Relaxed structures from a DFT study of interstitial F in amorphous In-Ga oxide (In:Ga = 1:1)

They can include metastable forms and reference structures, such as a clean host or a free molecule. Learned potentials proposed many of the starting structures, and made any amorphous part.

A periodic cell (FGa36In36O108, charge -1), relaxed in r2SCAN:
181
Lattice="13.3057 0 0 0 13.3057 0 0 0 13.3057" pbc="T T T"
O 2.439 2.666 0.039
In 10.995 12.888 0.017
In 8.726 6.229 0.117
O 11.61 10.84 0.09
O 10.232 7.695 0.396
In 0.562 1.642 0.545
O 5.28 2.704 0.542
O 2.309 5.769 0.499
O 8.007 4.205 0.765
O 6.638 6.311 0.833
In 5.991 8.337 0.758
Ga 11.827 4.107 0.877
O 6.012 10.428 0.879
Ga 9.169 2.808 1.067
In 2.908 7.58 1.071
O 12.611 5.723 1.244
Ga 7.895 0.065 1.305
Ga 2.253 10.98 1.291
O 9.454 12.486 1.426
O 12.088 0.594 1.474
Ga 3.617 2.851 1.464
In 12.899 9.591 1.528
O 1.825 9.21 1.576
O 9.285 9.646 1.779
O 0.01 3.225 1.921
O 8.052 1.735 2.021
O 10.537 3.529 2.021
In 1.151 5.064 2.023
O 0.574 11.338 2.035
O 1.28 0.721 2.313
O 4.563 7.854 2.328
O 9.157 6.291 2.422
O 3.478 11.803 2.425
O 6.456 13.038 2.364
O 4.057 1.399 2.529
Ga 9.883 8.019 2.463
In 7.094 5.339 2.649
Ga 12.809 12.662 2.616
O 2.804 3.934 2.694
O 11.765 8.245 2.691
Ga 9.714 11.176 2.688
In 6.084 1.877 2.807
In 5.534 11.227 2.84
O 5.521 3.958 3.02
Ga 2.851 0.138 3.12
O 11.448 11.364 3.265
O 1.008 6.704 3.423
In 13.242 1.997 3.658
O 6.201 9.361 3.672
O 8.208 3.943 3.782
In 10.1 4.696 3.779
Ga 12.554 7.089 3.895
O 8.329 11.326 3.894
Ga 4.013 4.394 4.014
O 11.958 5.382 4.146
Ga 5.07 7.779 4.106
O 9.216 8.498 4.236
O 12.765 0.059 4.318
O 6.527 6.595 4.318
O 3.643 6.146 4.483
Ga 7.759 9.651 4.571
O 11.526 2.765 4.727
O 6.802 1.56 4.761
O 5.763 12.093 4.835
O 2.475 0.305 4.874
O 1.069 3.149 4.952
Ga 1.967 6.662 5.036
In 7.681 13.009 4.966
Ga 11.557 11.996 5.107
Ga 7.678 3.064 5.3
O 10.067 13.196 5.339
O 4.05 3.278 5.47
O 11.948 7.854 5.492
O 9.186 5.712 5.687
O 1.5 8.356 5.723
Ga 10.338 8.707 5.701
Ga 10.642 1.569 5.808
In 12.827 4.261 5.775
Ga 7.375 6.013 5.847
O 4.455 8.38 5.764
O 10.526 10.517 5.795
O 3.033 11.079 5.933
In 2.481 2.053 6.125
O 6.701 4.306 6.228
O 0.749 5.922 6.213
O 9.116 2.542 6.261
Ga 2.935 9.331 6.255
O 7.777 9.872 6.37
O 12.806 11.759 6.451
In 4.677 12.226 6.517
In 1.472 12.462 6.463
O 7.861 12.888 7.049
O 0.886 1.087 7.125
In 4.896 4.028 7.235
O 11.263 4.502 7.223
In 13.253 7.764 7.18
O 9.524 7.939 7.237
In 9.296 11.391 7.2
O 3.357 0.281 7.335
Ga 10.065 6.006 7.294
O 6.852 6.897 7.404
O 11.302 1.731 7.565
O 3.788 5.753 7.607
In 4.729 7.559 7.782
Ga 7.744 8.753 7.894
O 0.37 3.782 7.981
Ga 13.036 1.999 8.136
O 3.196 3.027 8.125
O 3.005 8.847 8.07
O 1.212 11.177 8.222
In 9.677 2.932 8.257
O 11.505 6.756 8.307
O 12.278 9.294 8.278
Ga 12.569 11.148 8.265
O 5.921 9.101 8.443
O 5.616 11.955 8.383
Ga 6.999 0.031 8.624
Ga 12.477 5.158 8.607
O 10.855 11.902 8.551
In 2.239 4.865 8.739
O 9.17 5.035 8.768
O 8.875 10.09 8.819
O 5.572 1.27 8.865
O 0.705 6.38 8.871
O 8.022 1.846 8.958
O 5.993 4.277 9.058
In 3.497 1.18 9.213
In 10.474 8.489 9.222
Ga 2.117 9.98 9.236
In 7.288 5.876 9.425
Ga 5.32 10.51 9.442
Ga 6.498 2.651 9.635
O 8.252 7.79 9.637
O 13.084 1.431 9.872
O 12.045 4.362 10.206
O 3.586 10.666 10.159
O 7.854 12.771 10.164
O 2.93 6.548 10.312
In 9.675 11.521 10.294
O 12.985 11.638 10.285
O 9.971 2.736 10.421
O 5.798 7.055 10.468
Ga 1.243 7.216 10.497
O 1.069 9.029 10.451
O 2.328 13.238 10.517
O 1.792 3.937 10.7
Ga 0.494 13.215 10.681
In 10.011 4.819 10.864
F 10.683 6.919 10.918
Ga 7.051 8.387 10.946
O 6.276 10.057 10.943
O 4.103 2.158 11.019
O 10.782 9.658 10.966
In 8.623 1.148 11.275
In 11.617 1.855 11.341
O 10.481 13.269 11.304
Ga 0.172 4.423 11.395
O 6.885 2.519 11.457
O 7.994 5.327 11.478
Ga 4.309 6.618 11.496
Ga 3.229 11.913 11.517
In 12.791 10.094 11.61
O 0.22 6.227 11.662
Ga 3.184 3.528 11.841
O 4.535 4.826 12.015
O 4.882 12.548 11.976
O 8.746 11.168 12.194
O 13.077 0.464 12.312
In 5.4 1.197 12.379
In 6.695 11.441 12.437
O 12.726 3.247 12.641
In 6.429 4.287 12.72
O 7.752 8.295 12.652
O 4.313 7.898 12.804
O 2.111 11.404 12.828
O 7.259 0.196 12.878
O 10.606 5.061 12.869
In 11.974 6.851 12.922
O 9.875 1.786 13.007
O 13.058 8.607 13.01
In 9.708 9.571 12.964

A periodic cell (FGa36In36O108, charge -1), relaxed in HSE06:
181
Lattice="13.3057 0 0 0 13.3057 0 0 0 13.3057" pbc="T T T"
In 11.002 12.864 0.027
O 2.431 2.668 0.052
In 8.711 6.233 0.113
O 11.608 10.828 0.074
O 10.218 7.691 0.378
O 5.268 2.682 0.521
O 2.306 5.803 0.528
In 0.561 1.638 0.553
O 7.985 4.22 0.757
In 5.993 8.34 0.751
Ga 11.824 4.097 0.871
O 6.658 6.343 0.867
O 6.019 10.421 0.891
Ga 9.152 2.824 1.059
In 2.927 7.595 1.084
O 12.614 5.705 1.225
Ga 7.889 0.077 1.288
Ga 2.251 10.992 1.3
O 9.443 12.491 1.414
O 12.098 0.566 1.457
Ga 3.62 2.839 1.467
O 1.824 9.217 1.544
In 12.914 9.577 1.499
O 9.305 9.658 1.771
O 0.006 3.217 1.924
O 8.025 1.748 1.993
O 10.518 3.549 2.009
In 1.149 5.064 2.014
O 0.559 11.324 2.034
O 1.282 0.722 2.315
O 4.57 7.884 2.336
O 6.444 13.04 2.334
O 9.156 6.314 2.422
O 4.056 1.402 2.55
Ga 9.89 8.034 2.458
O 3.472 11.803 2.451
Ga 12.8 12.652 2.622
O 2.801 3.934 2.682
In 7.068 5.341 2.651
O 11.774 8.246 2.668
Ga 9.707 11.191 2.684
In 6.08 1.863 2.818
In 5.537 11.247 2.846
O 5.513 3.944 3.021
Ga 2.846 0.142 3.135
O 11.428 11.388 3.28
O 0.991 6.689 3.426
In 13.264 1.993 3.667
In 10.077 4.752 3.739
O 6.196 9.398 3.701
O 8.206 3.974 3.778
Ga 12.547 7.1 3.894
O 8.331 11.345 3.899
Ga 3.999 4.385 4.013
Ga 5.085 7.806 4.105
O 11.921 5.405 4.157
O 9.225 8.527 4.229
O 12.764 0.066 4.308
O 6.52 6.603 4.316
O 3.622 6.13 4.491
Ga 7.767 9.672 4.577
O 6.853 1.562 4.742
O 11.555 2.76 4.722
O 5.771 12.127 4.842
O 2.451 0.312 4.884
O 1.059 3.138 4.978
Ga 1.952 6.654 5.034
In 7.7 13.012 4.994
Ga 11.549 12.019 5.116
Ga 7.694 3.08 5.293
O 10.07 13.225 5.335
O 4.033 3.287 5.483
O 11.949 7.891 5.475
O 9.174 5.72 5.696
O 1.503 8.342 5.742
Ga 10.334 8.723 5.704
Ga 10.649 1.593 5.801
In 12.809 4.266 5.757
Ga 7.367 6.012 5.845
O 4.439 8.381 5.754
O 10.523 10.534 5.813
O 3.033 11.086 5.953
In 2.482 2.051 6.137
O 6.681 4.306 6.202
O 0.71 5.929 6.195
O 9.129 2.569 6.26
Ga 2.924 9.336 6.259
O 7.791 9.859 6.377
O 12.806 11.788 6.457
In 4.68 12.222 6.519
In 1.475 12.469 6.481
O 7.883 12.867 7.061
O 0.923 1.084 7.175
In 4.889 4.051 7.23
O 11.274 4.507 7.22
In 13.233 7.756 7.166
O 9.533 7.938 7.238
In 9.301 11.371 7.229
O 3.391 0.295 7.331
Ga 10.064 5.996 7.296
O 6.843 6.89 7.4
O 11.313 1.749 7.556
O 3.793 5.759 7.645
In 4.731 7.566 7.752
Ga 7.746 8.74 7.9
O 0.38 3.782 7.994
Ga 13.043 2.005 8.143
O 3.217 3.036 8.141
O 3.029 8.863 8.069
O 1.208 11.155 8.211
In 9.686 2.925 8.258
O 11.511 6.755 8.292
O 12.277 9.286 8.268
Ga 12.57 11.139 8.256
O 5.634 11.932 8.366
O 5.923 9.082 8.453
Ga 7.012 0.015 8.629
Ga 12.486 5.157 8.6
O 10.858 11.878 8.572
In 2.243 4.856 8.764
O 9.173 5.024 8.772
O 8.882 10.073 8.829
O 5.588 1.231 8.921
O 8.03 1.849 8.931
O 0.714 6.372 8.869
O 6.021 4.262 9.034
In 3.509 1.184 9.209
In 10.477 8.486 9.209
Ga 2.118 9.975 9.237
In 7.289 5.869 9.429
Ga 5.314 10.499 9.436
Ga 6.519 2.64 9.618
O 8.238 7.78 9.63
O 13.062 1.419 9.873
O 7.901 12.782 10.149
O 12.038 4.371 10.198
O 3.583 10.675 10.154
O 2.921 6.533 10.345
In 9.678 11.512 10.306
O 13.014 11.631 10.295
O 9.981 2.721 10.419
O 1.069 9.017 10.442
O 5.806 7.032 10.489
Ga 1.237 7.204 10.5
O 2.335 13.238 10.5
O 1.789 3.94 10.719
Ga 0.502 13.219 10.683
In 10.011 4.803 10.865
F 10.672 6.909 10.896
Ga 7.041 8.382 10.94
O 6.267 10.054 10.941
O 4.089 2.143 11.031
O 10.778 9.65 10.954
In 8.633 1.14 11.285
O 10.483 13.255 11.339
In 11.615 1.836 11.351
O 6.89 2.504 11.443
Ga 0.158 4.418 11.389
O 7.994 5.31 11.476
Ga 4.311 6.604 11.507
Ga 3.237 11.923 11.513
In 12.773 10.078 11.584
O 0.203 6.22 11.659
Ga 3.183 3.512 11.851
O 4.54 4.811 12.03
O 4.894 12.544 11.973
O 8.726 11.132 12.177
O 13.096 0.482 12.31
In 5.407 1.186 12.36
In 6.686 11.421 12.447
O 12.71 3.244 12.637
O 7.74 8.291 12.643
In 6.433 4.253 12.699
O 4.323 7.881 12.816
O 2.15 11.438 12.849
O 7.259 0.177 12.86
O 10.593 5.067 12.862
In 11.963 6.84 12.923
O 9.853 1.803 13.001
O 13.028 8.602 12.988
In 9.709 9.565 12.959
